Relaxed structures: P63mc MgTe(11-20) on Pm-3m SrTiO3(100)

1 cell of MgTe(11-20) on 4 of SrTiO3(100), with [1-100] along [010]; the film is strained by +5.0% and −1.1% in the plane and −1.4% along its normal. The learned potential PET-MAD placed the film on the substrate, for up to three pairs of terminations. DFT then relaxed up to 6 Å on each side of the interface, with the rest of the substrate held and the rest of the film rigid, and the same atoms of each slab alone.

The interface (16 Mg, 60 O, 20 Sr, 16 Te and 20 Ti atoms), relaxed in r2SCAN+rVV10:
132
Lattice="7.804 0 0 0 7.804 0 0 0 50.4" pbc="T T F"
O 1.948 1.948 7.684
O 5.85 1.948 7.684
O 1.948 5.85 7.684
O 5.85 5.85 7.684
Sr 0.004 0.002 7.893
Sr 3.906 0.002 7.893
Sr 0.004 3.904 7.893
Sr 3.906 3.904 7.893
O 3.901 1.949 9.63
O 7.803 1.949 9.63
Ti 1.952 1.952 9.585
Ti 5.854 1.952 9.585
O 1.95 3.9 9.629
O 5.852 3.9 9.629
Ti 1.952 5.854 9.585
O 3.901 5.851 9.63
Ti 5.854 5.854 9.585
O 7.803 5.851 9.63
O 1.95 7.802 9.629
O 5.852 7.802 9.629
Sr 0.002 0.001 11.638
Sr 3.904 0.001 11.638
O 1.95 1.949 11.596
O 5.852 1.949 11.596
Sr 0.002 3.903 11.638
Sr 3.904 3.903 11.638
O 1.95 5.851 11.596
O 5.852 5.851 11.596
O 1.951 0 13.531
O 5.853 0 13.531
O 0 1.951 13.531
Ti 1.951 1.951 13.531
O 3.902 1.951 13.531
Ti 5.853 1.951 13.531
O 1.951 3.902 13.531
O 5.853 3.902 13.531
O 0 5.853 13.531
Ti 1.951 5.853 13.531
O 3.902 5.853 13.531
Ti 5.853 5.853 13.531
Sr 0 0 15.482
Sr 3.902 0 15.482
O 1.951 1.951 15.482
O 5.853 1.951 15.482
Sr 0 3.902 15.482
Sr 3.902 3.902 15.482
O 1.951 5.853 15.482
O 5.853 5.853 15.482
O 1.951 0 17.433
O 5.853 0 17.433
O 0 1.951 17.433
Ti 1.951 1.951 17.433
O 3.902 1.951 17.433
Ti 5.853 1.951 17.433
O 1.951 3.902 17.433
O 5.853 3.902 17.433
O 0 5.853 17.433
Ti 1.951 5.853 17.433
O 3.902 5.853 17.433
Ti 5.853 5.853 17.433
Sr 0 0 19.384
Sr 3.902 0 19.384
O 1.951 1.951 19.384
O 5.853 1.951 19.384
Sr 0 3.902 19.384
Sr 3.902 3.902 19.384
O 1.951 5.853 19.384
O 5.853 5.853 19.384
O 1.996 0.006 21.314
Ti 1.96 1.955 21.349
O 3.906 2.003 21.261
Ti 5.842 1.957 21.304
O 1.907 3.908 21.313
Ti 1.938 5.857 21.349
Ti 5.861 5.859 21.304
O 7.802 5.905 21.261
O 7.777 1.911 21.385
O 5.9 3.898 21.359
O 3.931 5.813 21.385
O 5.807 7.8 21.359
Sr 3.808 0.033 23.293
O 5.654 1.918 23.326
O 2.021 1.96 23.252
Sr 0.094 3.935 23.292
Sr 3.872 3.901 23.254
O 6.052 5.82 23.326
O 1.882 5.862 23.252
Sr 0.029 7.803 23.254
O 7.709 2.144 24.958
O 3.997 6.046 24.958
Ti 5.918 1.935 25.139
Ti 5.788 5.837 25.139
O 1.678 0.01 25.181
O 2.225 3.912 25.181
Ti 1.957 1.848 25.29
Ti 1.946 5.75 25.29
O 3.859 1.843 25.419
O 0.043 5.745 25.419
O 6.168 0.017 25.463
O 5.539 3.919 25.463
Mg 3.795 3.584 26.659
Mg 0.108 7.485 26.659
Te 1.323 2.006 27.887
Te 2.578 5.909 27.887
Te 4.888 2.689 29.133
Te 6.816 6.591 29.133
Mg 7.435 3.843 29.234
Mg 4.27 7.745 29.235
Mg 0.526 0.023 31.295
Mg 3.374 3.925 31.294
Te 0.773 2.878 31.562
Te 3.127 6.78 31.563
Mg 4.554 0.129 33.669
Te 4.552 2.985 33.669
Mg 7.152 4.032 33.669
Te 7.149 6.888 33.67
Mg 0.652 0.129 35.916
Te 0.65 2.985 35.915
Mg 3.25 4.032 35.915
Te 3.248 6.888 35.916
Mg 4.554 0.129 38.162
Te 4.552 2.985 38.162
Mg 7.152 4.032 38.161
Te 7.149 6.888 38.163
Te 0.639 2.984 40.415
Te 3.266 6.886 40.418
Mg 0.637 0.095 40.474
Mg 3.265 3.998 40.475
Mg 4.99 0.48 42.096
Mg 6.716 4.384 42.093
Te 4.447 3.066 42.796
Te 7.262 6.967 42.798

The strained slab of P63mc MgTe(11-20) alone (16 Mg and 16 Te atoms), relaxed in r2SCAN+rVV10:
32
Lattice="7.804 0 0 0 7.804 0 0 0 30.24" pbc="T T F"
Te 0.547 3.184 7.117
Te 3.357 7.086 7.112
Mg 1.092 0.603 7.836
Mg 2.811 4.508 7.837
Mg 4.55 0.218 9.428
Mg 7.154 4.121 9.428
Te 4.532 3.104 9.517
Te 7.175 7.007 9.515
Te 0.64 3.091 11.733
Te 3.257 6.993 11.731
Mg 0.65 0.235 11.79
Mg 3.244 4.137 11.786
Mg 4.55 0.204 13.999
Te 4.548 3.06 13.999
Mg 7.148 4.106 13.999
Te 7.146 6.962 14
Mg 0.648 0.204 16.245
Te 0.646 3.06 16.245
Mg 3.246 4.106 16.245
Te 3.244 6.962 16.246
Mg 4.55 0.204 18.491
Te 4.548 3.06 18.491
Mg 7.148 4.106 18.491
Te 7.146 6.962 18.492
Te 0.635 3.058 20.745
Te 3.262 6.96 20.747
Mg 0.633 0.169 20.804
Mg 3.261 4.073 20.805
Mg 4.986 0.555 22.425
Mg 6.712 4.459 22.423
Te 4.443 3.14 23.126
Te 7.258 7.041 23.128

The interface (16 Mg, 60 O, 20 Sr, 16 Te and 20 Ti atoms), relaxed in r2SCAN+rVV10:
132
Lattice="7.804 0 0 0 7.804 0 0 0 50.4" pbc="T T F"
O 1.989 0.034 7.405
O 5.891 0.034 7.405
O 0.046 1.979 7.411
O 3.948 1.979 7.411
O 1.989 3.936 7.405
O 5.891 3.936 7.405
O 0.046 5.881 7.411
O 3.948 5.881 7.411
Ti 1.89 1.905 7.499
Ti 5.792 1.905 7.499
Ti 1.89 5.807 7.499
Ti 5.792 5.807 7.499
Sr 3.867 3.886 9.239
Sr 7.769 3.886 9.239
Sr 3.867 7.788 9.239
Sr 7.769 7.788 9.239
O 1.97 1.957 9.339
O 5.872 1.957 9.339
O 1.97 5.859 9.339
O 5.872 5.859 9.339
O 1.979 0.001 11.29
O 5.881 0.001 11.29
Ti 1.908 1.948 11.307
Ti 5.81 1.948 11.307
O 0.022 1.952 11.29
O 3.924 1.952 11.29
O 1.979 3.902 11.29
O 5.881 3.902 11.29
Ti 1.908 5.85 11.307
Ti 5.81 5.85 11.307
O 0.022 5.854 11.29
O 3.924 5.854 11.29
Sr 0 0 13.229
Sr 3.902 0 13.229
O 1.951 1.951 13.229
O 5.853 1.951 13.229
Sr 0 3.902 13.229
Sr 3.902 3.902 13.229
O 1.951 5.853 13.229
O 5.853 5.853 13.229
O 1.951 0 15.18
O 5.853 0 15.18
O 0 1.951 15.18
Ti 1.951 1.951 15.18
O 3.902 1.951 15.18
Ti 5.853 1.951 15.18
O 1.951 3.902 15.18
O 5.853 3.902 15.18
O 0 5.853 15.18
Ti 1.951 5.853 15.18
O 3.902 5.853 15.18
Ti 5.853 5.853 15.18
Sr 0 0 17.131
Sr 3.902 0 17.131
O 1.951 1.951 17.131
O 5.853 1.951 17.131
Sr 0 3.902 17.131
Sr 3.902 3.902 17.131
O 1.951 5.853 17.131
O 5.853 5.853 17.131
O 1.951 0 19.082
O 5.853 0 19.082
O 0 1.951 19.082
Ti 1.951 1.951 19.082
O 3.902 1.951 19.082
Ti 5.853 1.951 19.082
O 1.951 3.902 19.082
O 5.853 3.902 19.082
O 0 5.853 19.082
Ti 1.951 5.853 19.082
O 3.902 5.853 19.082
Ti 5.853 5.853 19.082
O 1.963 1.901 21.009
O 5.881 2.026 21.045
Sr 3.909 3.882 21.001
Sr 7.798 3.892 20.99
O 5.84 5.801 21.009
O 1.921 5.926 21.045
Sr 0.004 7.797 20.989
Sr 3.898 7.786 21.001
O 5.874 0.014 22.835
O 1.95 3.917 22.841
O 0.002 1.922 23.02
Ti 1.978 1.919 23.042
O 3.948 1.905 22.953
Ti 5.838 1.894 22.966
Ti 1.963 5.798 22.961
O 3.855 5.83 22.954
Ti 5.823 5.822 23.042
O 7.801 5.807 23.021
O 5.836 3.869 23.125
O 1.949 7.771 23.123
Sr 0.102 3.807 24.68
Sr 7.701 7.707 24.678
O 2.114 2.197 24.818
O 5.69 6.103 24.818
Sr 3.832 0.011 24.892
Sr 3.961 3.917 24.891
O 5.851 1.736 25.142
O 1.95 5.641 25.149
Mg 6.35 1.844 27.067
Mg 1.444 5.747 27.071
Te 1.106 0.636 27.535
Te 6.683 4.537 27.533
Te 5.084 0.713 29.322
Te 2.703 4.615 29.326
Mg 2.526 1.798 29.554
Mg 5.26 5.7 29.55
Mg 6.447 1.77 31.592
Mg 1.336 5.673 31.593
Te 1.237 0.717 31.753
Te 6.547 4.619 31.751
Te 5.19 0.771 33.912
Mg 2.595 1.817 33.911
Te 2.593 4.673 33.911
Mg 5.193 5.719 33.91
Te 1.288 0.771 36.158
Mg 6.497 1.817 36.157
Te 6.495 4.673 36.157
Mg 1.291 5.719 36.157
Te 5.19 0.771 38.404
Mg 2.595 1.817 38.403
Te 2.593 4.673 38.403
Mg 5.193 5.719 38.403
Te 1.307 0.77 40.659
Mg 6.482 1.782 40.716
Te 6.484 4.671 40.657
Mg 1.306 5.686 40.716
Mg 3.031 2.168 42.337
Mg 4.757 6.072 42.334
Te 5.303 0.85 43.04
Te 2.488 4.753 43.038
